Relaxed structures from a DFT study of perovskite SrHfO3; (110) film at +2% biaxial strain

They can include metastable forms, forms that only their symmetry keeps from distorting, and reference structures, such as a clean host or a free molecule. Many lattices were held, and may come from another functional. Learned potentials proposed many of the starting structures, and made any amorphous part.

A crystal, started in the perovskite structure (SrHfO3), loosely relaxed in PBEsol while clamped as a (110) film:
{"group": "P-1", "cell": {"a": 5.816, "b": 5.838, "c": 8.159, "alpha": 91.21, "beta": 91.53, "gamma": 90.9}, "sites": [["Hf", "1a", 0, 0, 0], ["Hf", "1b", 0, 0, 0.5], ["Hf", "1e", 0.5, 0.5, 0], ["Hf", "1h", 0.5, 0.5, 0.5], ["O", "2i", 0.0733, 0.99, 0.751], ["O", "2i", 0.2205, 0.7202, 0.0346], ["O", "2i", 0.2228, 0.7228, 0.465], ["O", "2i", 0.277, 0.2211, 0.4582], ["O", "2i", 0.2797, 0.2221, 0.0422], ["O", "2i", 0.4275, 0.4774, 0.7489], ["Sr", "2i", 0.0062, 0.4732, 0.2481], ["Sr", "2i", 0.4929, 0.974, 0.2518]]}

A crystal, started in the perovskite structure (SrHfO3), relaxed in PBEsol while clamped as a (110) film:
{"group": "Pnma", "cell": {"a": 5.873, "b": 8.306, "c": 5.657}, "sites": [["Hf", "4b", 0, 0, 0.5], ["O", "4c", 0.0183, 0.25, 0.5652], ["O", "8d", 0.212, 0.0355, 0.2101], ["Sr", "4c", 0.0348, 0.75, 0.9913]]}

A crystal, started in the perovskite structure (SrHfO3), relaxed in r2SCAN+rVV10 while clamped as a (110) film:
{"group": "Pnma", "cell": {"a": 5.879, "b": 8.314, "c": 5.667}, "sites": [["Hf", "4b", 0, 0, 0.5], ["O", "4c", 0.0161, 0.25, 0.5614], ["O", "8d", 0.2128, 0.0332, 0.2109], ["Sr", "4c", 0.0318, 0.75, 0.9922]]}

A crystal, started in the perovskite structure (SrHfO3), relaxed in LDA while clamped as a (110) film:
{"group": "Pnma", "cell": {"a": 5.823, "b": 8.235, "c": 5.603}, "sites": [["Hf", "4b", 0, 0, 0.5], ["O", "4c", 0.0195, 0.25, 0.5675], ["O", "8d", 0.2103, 0.0369, 0.2081], ["Sr", "4c", 0.0372, 0.75, 0.9907]]}
